Relaxed structures from a DFT study of an O vacancy near the interface of monoclinic HfO2(001) on amorphous SiO2

They can include metastable forms and reference structures, such as a clean host or a free molecule. Learned potentials proposed many of the starting structures, and made any amorphous part.

A reaction's end (H2Hf50O178Si39), relaxed in HSE06:
269
Lattice="11.4649 0 0 0.1224 11.5557 0 0 0 26.6217" pbc="T T T"
O 10.48 1.804 0.12
O 0.472 4.069 0.073
O 2.863 8.634 0.094
O 7.906 8.802 0.078
O 3.434 11.321 0.095
O 1.16 6.727 0.208
O 6.172 4.148 0.324
O 2.768 2.297 0.521
O 9.563 5.316 0.456
O 0.574 9.296 0.515
O 7.445 0.233 0.635
Hf 5.676 11.392 0.685
O 5.428 7.006 0.762
Hf 3.521 6.775 0.961
Hf 9.977 9.002 0.958
Hf 0.769 2.223 1.231
Hf 7.766 4.471 1.272
Hf 9.111 0.772 1.417
Hf 4.73 3.189 1.405
Hf 0.104 5.583 1.579
Hf 2.394 10.091 1.554
Hf 6.803 7.977 1.67
O 1.184 0.306 1.782
O 8.307 2.666 1.831
O 3.611 4.893 1.764
O 5.84 9.716 1.886
O 10.601 7.337 1.991
O 5.464 1.44 2.375
O 10.118 10.676 2.399
O 0.897 3.771 2.549
O 7.728 6.159 2.471
O 3.273 8.347 2.571
O 10.815 1.735 2.748
O 8.599 8.66 2.71
O 6.293 4.003 2.841
O 1.66 6.261 2.809
O 3.849 10.954 2.783
O 3.538 2.847 3.233
O 10.293 5.098 3.203
O 8.139 0.546 3.296
O 1.242 9.731 3.273
O 5.878 7.573 3.492
Hf 7.142 2.279 3.701
Hf 2.611 4.611 3.694
Hf 9.479 6.963 3.706
Hf 4.831 9.341 3.748
Hf 0.332 11.548 3.659
Hf 3.966 1.045 4.036
Hf 1.762 7.923 4.132
Hf 8.66 10.287 4.102
Hf 10.853 3.346 4.16
Hf 6.308 5.683 4.181
O 1.932 0.782 4.415
O 8.852 3.03 4.515
O 4.313 5.383 4.482
O 6.649 10.025 4.46
O 11.216 7.553 4.555
O 5.858 1.309 5.045
O 10.542 10.548 5.048
O 1.303 3.632 5.106
O 8.212 5.927 5.117
O 3.639 8.245 5.16
O 11.152 1.464 5.342
O 4.376 10.717 5.349
O 6.605 3.772 5.395
O 2.061 6.073 5.406
O 8.948 8.381 5.366
O 3.596 2.04 5.908
O 1.361 8.965 5.917
O 8.28 11.29 5.928
O 10.497 4.386 5.95
O 5.953 6.589 6.052
Hf 1.594 1.736 6.289
Hf 10.85 8.619 6.339
Hf 6.28 10.96 6.298
Hf 8.482 4.052 6.35
Hf 3.925 6.356 6.374
Hf 9.903 0.414 6.717
Hf 5.318 2.747 6.726
Hf 3.106 9.653 6.746
Hf 0.774 5.061 6.79
Hf 7.699 7.346 6.792
O 2.142 11.444 7.046
O 8.974 2.233 7.136
O 4.369 4.531 7.142
O 6.716 9.121 7.102
O 11.314 6.851 7.226
O 10.882 10.274 7.646
O 6.211 1.047 7.664
O 1.658 3.351 7.72
O 8.575 5.654 7.766
O 4.004 7.957 7.768
O 4.788 10.519 7.934
O 0.11 1.286 7.954
O 7.029 3.622 7.999
O 2.452 5.917 8.029
O 9.358 8.191 8.027
O 8.831 0.081 8.521
O 2.014 9.303 8.505
O 4.29 2.433 8.551
O 11.164 4.705 8.616
O 6.675 7.036 8.68
Hf 7.918 1.87 8.908
Hf 5.677 8.808 8.941
Hf 1.101 11.116 8.883
Hf 3.333 4.211 8.972
Hf 10.239 6.511 9.063
Hf 4.708 0.595 9.298
Hf 0.17 2.891 9.382
Hf 7.116 5.206 9.436
Hf 9.387 9.83 9.361
Hf 2.502 7.555 9.451
O 2.714 0.263 9.68
O 7.399 9.541 9.729
O 9.647 2.437 9.87
O 5.111 4.898 9.859
O 0.535 7.114 9.907
O 11.266 10.138 10.202
O 6.596 0.849 10.26
O 2.04 3.179 10.32
O 8.979 5.372 10.383
O 4.439 7.74 10.39
O 7.349 3.293 10.539
O 5.147 10.232 10.511
O 0.48 0.998 10.559
O 2.848 5.605 10.616
O 9.7 7.921 10.724
O 4.333 1.61 11.092
O 2.126 8.845 11.096
O 8.982 10.956 11.137
O 11.267 3.867 11.25
O 6.736 6.13 11.521
Hf 2.334 1.222 11.553
Hf 9.23 3.627 11.587
Hf 4.731 5.932 11.615
Hf 7.072 10.469 11.604
Hf 0.13 8.261 11.695
Hf 6.141 2.207 11.807
Hf 10.766 11.539 11.838
Hf 3.862 9.476 11.901
Hf 1.582 4.59 12.02
Hf 8.43 7.051 12.397
O 7.527 8.77 12.382
O 3.024 11.142 12.356
O 5.034 3.87 12.481
O 1.481 6.869 12.536
O 11.023 9.839 12.706
O 9.649 1.652 12.802
O 7.217 0.681 12.88
O 2.579 2.908 12.888
O 4.01 7.721 13.002
O 7.634 3.077 13.051
O 9.36 4.963 13.07
O 10.516 7.078 13.148
O 5.461 10.538 13.073
O 0.708 0.656 13.16
O 3.303 5.398 13.245
Si 4.037 3.161 13.579
O 0.491 4.778 13.626
Si 2.72 6.885 13.57
O 4.793 1.634 13.654
Si 8.262 1.707 13.653
Si 10.611 5.59 13.905
Si 5.045 0.063 14.245
O 1.598 9.805 14.266
O 8.163 6.97 14.387
Si 0.844 11.276 14.47
O 2.27 7.378 15.042
O 4.049 3.69 15.067
O 3.942 11.041 15.079
O 10.802 11.034 15.06
O 8.211 1.668 15.275
O 6.166 0.215 15.382
O 10.448 5.384 15.498
Si 1.603 8.774 15.531
O 8.964 9.174 15.612
O 1.538 0.376 15.726
Si 8.316 7.684 15.808
O 11.525 8.655 15.979
Si 10.371 9.812 16.044
Si 6.914 1.342 16.246
Si 2.916 11.076 16.308
O 6.006 2.67 16.481
O 6.86 7.776 16.473
Si 4.635 3.538 16.557
O 2.473 9.546 16.663
Si 10.394 5.86 17.031
O 9.218 6.966 16.983
O 4.886 5.018 17.127
O 3.461 2.842 17.402
O 0.377 6.446 17.486
O 10.299 10.389 17.533
O 3.408 0.227 17.603
O 4.608 7.667 17.632
O 7.238 0.732 17.703
Si 6.116 8.283 17.794
O 6.347 9.87 17.855
O 10.091 4.688 18.144
Si 4.353 6.135 18.186
Si 3.07 1.621 18.366
O 2.777 5.925 18.459
O 1.509 1.616 18.729
Si 7.051 11.04 18.718
Si 1.275 6.369 18.829
Si 10.081 10.63 19.102
O 6.653 7.676 19.218
O 8.482 10.663 19.382
O 10.698 0.44 19.516
O 4.063 1.694 19.621
O 1.339 7.788 19.57
Si 10.676 4.415 19.653
O 0.535 5.333 19.825
Si 0.394 1.499 19.896
Si 5.928 6.368 19.88
O 10.764 9.428 19.948
O 5.971 11.323 19.884
O 11.071 2.898 19.988
O 7.1 5.294 20.21
Si 0.745 8.948 20.49
O 1.834 10.153 20.462
Si 4.838 0.748 20.661
O 2.503 3.692 20.814
O 9.609 4.856 20.78
H 2.001 4.387 21.241
O 1.147 0.999 21.261
H 3.337 3.645 21.286
O 5.192 6.69 21.31
Si 8.154 5.016 21.411
O 3.673 0.013 21.545
O 5.843 1.679 21.505
Si 2.193 11.255 21.604
O 5.11 4.108 22.023
O 0.586 8.472 22.038
O 7.668 3.625 22.138
Si 6.21 2.96 22.383
Si 4.93 5.655 22.514
O 8.148 6.269 22.467
O 1.732 10.598 23.037
O 3.461 5.765 23.119
Si 0.757 9.323 23.402
O 5.951 5.887 23.737
Si 7.355 6.652 23.844
O 6.053 2.428 23.909
O 10.777 9.796 23.929
O 7.063 8.195 24.191
O 10.124 0.675 24.334
O 11.166 2.976 24.44
O 1.718 4.554 24.416
O 8.275 10.392 24.484
O 3.522 1.433 24.604
Si 3.203 5.128 24.595
O 1.328 8.397 24.596
O 10.754 5.52 24.742
Si 9.803 10.736 24.789
Si 4.81 2.41 24.92
O 4.182 3.885 24.957
Si 0.305 4.33 25.082
O 8.181 6.044 25.093
Si 11.068 1.593 25.218
Si 7.25 9.404 25.27
O 1.115 1.085 25.677
O 3.417 6.198 25.719
Si 9.664 6.223 25.702
O 5.933 10.203 25.707
Si 2.749 1.095 25.99
O 10.125 7.721 25.985
Si 1.365 8.207 26.193
O 5.21 1.818 26.39
O 9.959 10.734 26.407

A reaction's end (H2Hf50O178Si39), relaxed in HSE06:
269
Lattice="11.4649 0 0 0.1224 11.5557 0 0 0 26.6217" pbc="T T T"
O 0.605 4.094 0.039
O 10.546 1.855 0.095
O 2.927 8.663 0.078
O 7.992 8.855 0.108
O 3.504 11.338 0.089
O 1.264 6.732 0.23
O 6.165 4.165 0.3
O 2.826 2.312 0.5
O 9.682 5.273 0.543
O 0.627 9.303 0.513
O 7.497 0.284 0.594
Hf 5.735 11.417 0.645
O 5.524 7.031 0.722
Hf 3.616 6.791 0.887
Hf 10.036 9.019 0.973
Hf 0.826 2.241 1.217
Hf 7.771 4.505 1.236
Hf 9.161 0.807 1.399
Hf 4.742 3.202 1.377
Hf 0.166 5.589 1.586
Hf 2.444 10.108 1.551
O 3.638 4.931 1.742
Hf 6.858 8.017 1.676
O 1.232 0.326 1.777
O 8.335 2.704 1.804
O 5.876 9.753 1.873
O 10.663 7.358 2.005
O 5.489 1.459 2.341
O 10.155 10.703 2.397
O 0.932 3.781 2.538
O 7.772 6.181 2.456
O 3.309 8.355 2.551
O 10.85 1.754 2.733
O 8.651 8.68 2.717
O 6.327 4.034 2.817
O 3.87 10.968 2.793
O 1.672 6.269 2.853
O 3.563 2.869 3.214
O 10.357 5.127 3.235
O 8.164 0.57 3.266
O 1.276 9.749 3.264
O 5.91 7.595 3.475
Hf 0.24 0.01 3.651
Hf 7.168 2.304 3.674
Hf 2.643 4.635 3.694
Hf 9.523 6.976 3.708
Hf 4.855 9.36 3.74
Hf 3.989 1.069 4.022
Hf 1.788 7.941 4.124
Hf 8.689 10.317 4.094
Hf 10.879 3.363 4.154
Hf 6.338 5.704 4.168
O 1.956 0.808 4.409
O 8.874 3.045 4.507
O 4.343 5.408 4.472
O 6.675 10.043 4.45
O 11.244 7.579 4.568
O 5.879 1.336 5.021
O 10.564 10.572 5.045
O 1.325 3.656 5.097
O 8.237 5.947 5.113
O 3.66 8.271 5.148
O 11.175 1.482 5.342
O 4.399 10.737 5.345
O 6.624 3.797 5.38
O 2.088 6.092 5.418
O 8.972 8.403 5.371
O 3.613 2.061 5.895
O 1.379 8.984 5.917
O 8.298 11.324 5.913
O 10.514 4.394 5.954
O 5.975 6.615 6.039
Hf 1.613 1.755 6.285
Hf 8.498 4.07 6.341
Hf 10.869 8.64 6.343
Hf 6.299 10.981 6.286
Hf 3.946 6.378 6.369
Hf 9.918 0.437 6.714
Hf 5.333 2.774 6.71
Hf 3.117 9.677 6.737
Hf 0.786 5.083 6.785
Hf 7.715 7.371 6.786
O 2.141 11.463 7.039
O 8.99 2.256 7.141
O 4.372 4.55 7.128
O 6.73 9.147 7.098
O 11.321 6.871 7.233
O 6.217 1.068 7.649
O 10.889 10.297 7.646
O 1.659 3.371 7.71
O 8.58 5.672 7.766
O 4.007 7.98 7.752
O 4.795 10.539 7.926
O 0.111 1.304 7.967
O 7.034 3.639 7.987
O 2.456 5.935 8.031
O 9.363 8.214 8.037
O 8.828 0.097 8.515
O 4.292 2.454 8.532
O 2.02 9.326 8.507
O 11.163 4.721 8.619
O 6.677 7.059 8.668
Hf 7.919 1.889 8.904
Hf 5.673 8.828 8.932
Hf 1.093 11.13 8.885
Hf 3.323 4.226 8.96
Hf 10.235 6.529 9.066
Hf 4.707 0.616 9.272
Hf 0.154 2.909 9.381
Hf 7.112 5.227 9.424
Hf 2.487 7.57 9.442
Hf 9.379 9.854 9.369
O 2.705 0.303 9.652
O 7.388 9.562 9.736
O 5.1 4.922 9.827
O 9.637 2.448 9.889
O 0.525 7.121 9.917
O 11.254 10.166 10.209
O 6.584 0.869 10.251
O 2.016 3.206 10.306
O 8.97 5.394 10.401
O 4.421 7.766 10.365
O 7.338 3.317 10.531
O 5.128 10.253 10.508
O 0.472 1.021 10.594
O 2.832 5.618 10.616
O 9.695 7.932 10.731
O 4.315 1.635 11.06
O 2.099 8.836 11.105
O 8.961 10.981 11.147
O 11.241 3.886 11.262
Hf 2.339 1.249 11.523
O 6.718 6.151 11.476
Hf 9.206 3.646 11.604
Hf 4.713 5.944 11.585
Hf 7.052 10.49 11.606
Hf 0.104 8.261 11.715
Hf 6.118 2.231 11.79
Hf 10.627 0.005 11.864
Hf 3.836 9.49 11.885
Hf 1.531 4.614 12.025
O 2.945 11.144 12.314
O 5.01 3.904 12.441
Hf 8.387 7.051 12.384
O 7.52 8.794 12.382
O 1.45 6.852 12.546
O 10.982 9.836 12.702
O 9.598 1.673 12.832
O 7.171 0.701 12.891
O 2.535 2.926 12.864
O 4 7.702 12.949
O 7.585 3.104 13.048
O 9.35 4.949 13.116
O 5.402 10.569 13.076
O 3.292 5.374 13.228
O 10.453 7.091 13.213
O 0.585 0.594 13.285
Si 3.993 3.221 13.541
Si 2.723 6.864 13.541
O 4.765 1.692 13.591
Si 8.202 1.738 13.67
O 0.465 4.798 13.67
Si 10.581 5.599 13.969
Si 4.965 0.133 14.21
O 7.889 6.885 14.313
O 1.552 9.723 14.271
Si 0.7 11.137 14.533
O 2.345 7.332 15.024
O 3.786 11.212 14.987
O 3.984 3.674 15.05
O 10.67 10.777 15.117
O 8.1 1.722 15.294
O 6.036 0.291 15.394
Si 1.67 8.705 15.54
O 10.421 5.439 15.584
O 1.35 0.204 15.847
Si 7.994 7.458 15.796
O 8.992 8.757 15.794
O 0.165 8.527 16.063
Si 10.352 9.541 16.13
Si 6.798 1.405 16.267
Si 2.867 11.059 16.289
O 6.528 7.83 16.363
O 5.911 2.753 16.554
Si 4.498 3.58 16.567
O 2.615 9.479 16.608
O 8.523 6.395 16.932
O 4.528 5.101 17.098
Si 9.963 5.709 17.117
O 3.349 2.816 17.394
O 3.418 0.197 17.568
O 2.163 6.363 17.625
O 10.264 10.15 17.605
O 7.129 0.72 17.69
O 10.998 6.746 17.81
Si 5.985 8.238 17.824
O 6.194 9.838 17.873
O 4.503 7.571 17.99
Si 3.723 6.145 18.063
O 9.955 4.482 18.224
Si 3.046 1.564 18.349
Si 0.895 6.513 18.623
O 1.489 1.494 18.717
Si 6.95 11.012 18.692
H 5.805 5.399 19.004
O 6.822 7.684 19.103
Si 9.994 10.528 19.133
O 8.389 10.627 19.343
O 10.643 0.347 19.474
O 0.688 5.148 19.497
O 3.995 1.717 19.635
O 3.604 5.552 19.576
O 1.17 7.729 19.621
Si 10.766 4.3 19.656
H 2.773 5.145 19.836
Si 0.364 1.358 19.867
Si 6.434 6.339 19.911
O 5.901 11.33 19.872
O 11.12 2.782 19.981
O 10.657 9.41 20.1
O 7.76 5.578 20.369
O 1.794 10.086 20.484
Si 0.663 8.914 20.56
Si 4.819 0.783 20.665
O 10.012 4.772 21.017
O 1.133 0.93 21.245
O 5.549 6.702 21.24
O 3.663 0.015 21.541
O 5.878 1.693 21.47
Si 8.541 4.987 21.631
Si 2.198 11.2 21.605
O 5.298 4.152 21.899
O 7.827 3.583 22.124
O 0.57 8.433 22.102
Si 6.321 2.978 22.327
Si 5.112 5.679 22.407
O 8.506 6.127 22.802
O 3.636 5.822 23.007
O 1.77 10.561 23.05
Si 0.786 9.303 23.442
O 6.091 5.861 23.69
O 6.104 2.465 23.86
Si 7.481 6.582 23.99
O 10.831 9.814 23.988
O 10.185 0.711 24.334
O 1.76 4.752 24.328
O 7.213 8.148 24.253
O 11.342 2.985 24.404
Si 3.294 5.208 24.479
O 8.335 10.417 24.491
O 3.565 1.442 24.57
O 1.371 8.366 24.613
O 10.736 5.475 24.772
Si 9.856 10.78 24.811
Si 4.849 2.442 24.861
O 4.189 3.904 24.853
Si 0.407 4.373 25.054
Si 11.156 1.622 25.203
Si 7.337 9.407 25.283
O 8.153 5.998 25.358
O 3.539 6.248 25.636
O 1.18 1.067 25.68
O 6 10.188 25.694
Si 9.712 6.183 25.794
Si 2.818 1.105 25.971
O 10.173 7.688 26.027
Si 1.429 8.211 26.208
O 5.244 1.845 26.337
O 10.016 10.777 26.427
